Relaxed structures: P42/mnm MgF2(100) on P3221 SiO2(01-11)

5 cells of MgF2(100) on 2 of SiO2(01-11), with [012] along [1-213]; the film is strained by +0.9% and −4.8% in the plane and +2.0% along its normal. The learned potential PET-MAD placed the film on the substrate, for up to three pairs of terminations. DFT then relaxed up to 6 Å on each side of the interface, with the rest of the substrate held and the rest of the film rigid, and the same atoms of each slab alone.

The strained slab of P42/mnm MgF2(100) alone (80 F and 40 Mg atoms), relaxed in r2SCAN+rVV10:
120
Lattice="-2.437 6.8404 0 -9.748 0 0 0 0 32" pbc="T T F"
F -5 0.199 6.792
F -9.387 1.567 6.792
F -4.026 2.935 6.792
F -8.412 4.303 6.792
F -3.051 5.671 6.792
Mg -0.739 0.415 7.777
Mg -5.125 1.783 7.777
Mg -9.512 3.151 7.777
Mg -4.151 4.519 7.777
Mg -8.537 5.887 7.777
F -6.652 0.772 8.608
F -1.29 2.14 8.608
F -5.677 3.508 8.608
F -10.063 4.876 8.608
F -4.702 6.244 8.608
F -9.277 0.078 9.271
F -3.916 1.446 9.271
F -8.303 2.814 9.271
F -2.941 4.183 9.271
F -7.328 5.551 9.271
Mg -7.851 1.125 10.133
Mg -2.49 2.493 10.133
Mg -6.876 3.861 10.133
Mg -11.263 5.229 10.133
Mg -5.901 6.597 10.133
F -2.059 0.812 11.025
F -6.446 2.18 11.025
F -10.832 3.548 11.025
F -5.471 4.916 11.025
F -9.858 6.284 11.025
F -4.742 0.132 11.597
F -9.128 1.5 11.597
F -3.767 2.869 11.597
F -8.154 4.237 11.597
F -2.792 5.605 11.597
Mg -0.774 0.441 12.493
Mg -5.161 1.809 12.493
Mg -9.547 3.177 12.493
Mg -4.186 4.545 12.493
Mg -8.572 5.913 12.493
F -6.534 0.736 13.407
F -1.173 2.104 13.407
F -5.56 3.472 13.407
F -9.946 4.84 13.407
F -4.585 6.208 13.407
F -9.213 0.055 13.916
F -3.851 1.423 13.916
F -8.238 2.791 13.916
F -2.877 4.159 13.916
F -7.263 5.527 13.916
Mg -7.841 1.126 14.831
Mg -2.48 2.494 14.831
Mg -6.866 3.862 14.831
Mg -11.253 5.231 14.831
Mg -5.891 6.599 14.831
F -2.083 0.83 15.748
F -6.469 2.198 15.748
F -10.856 3.566 15.748
F -5.494 4.934 15.748
F -9.881 6.302 15.748
F -4.766 0.145 16.252
F -9.153 1.513 16.252
F -3.791 2.881 16.252
F -8.178 4.249 16.252
F -2.816 5.617 16.252
Mg -0.774 0.441 17.17
Mg -5.161 1.809 17.17
Mg -9.547 3.177 17.17
Mg -4.186 4.545 17.17
Mg -8.572 5.913 17.17
F -6.534 0.736 18.084
F -1.173 2.104 18.084
F -5.56 3.472 18.084
F -9.946 4.84 18.084
F -4.585 6.208 18.084
F -9.213 0.055 18.593
F -3.851 1.423 18.593
F -8.238 2.791 18.593
F -2.877 4.159 18.593
F -7.263 5.527 18.593
Mg -7.841 1.126 19.508
Mg -2.48 2.494 19.508
Mg -6.866 3.862 19.508
Mg -11.253 5.231 19.508
Mg -5.891 6.599 19.508
F -2.065 0.819 20.409
F -6.452 2.188 20.409
F -10.838 3.556 20.409
F -5.477 4.924 20.409
F -9.863 6.292 20.409
F -4.738 0.13 20.973
F -9.124 1.498 20.973
F -3.763 2.866 20.973
F -8.149 4.235 20.973
F -2.788 5.603 20.973
Mg -0.781 0.444 21.86
Mg -5.167 1.812 21.86
Mg -9.554 3.18 21.86
Mg -4.192 4.548 21.86
Mg -8.579 5.916 21.86
F -6.59 0.762 22.735
F -1.228 2.131 22.735
F -5.615 3.499 22.735
F -10.001 4.867 22.735
F -4.64 6.235 22.735
F -9.335 0.092 23.393
F -3.973 1.46 23.393
F -8.36 2.828 23.393
F -2.998 4.196 23.393
F -7.385 5.564 23.393
Mg -7.805 1.1 24.222
Mg -2.444 2.468 24.222
Mg -6.83 3.836 24.222
Mg -11.217 5.204 24.222
Mg -5.855 6.572 24.222
F -2.341 0.892 25.231
F -6.728 2.26 25.231
F -1.366 3.628 25.231
F -5.753 4.997 25.231
F -10.14 6.364 25.231
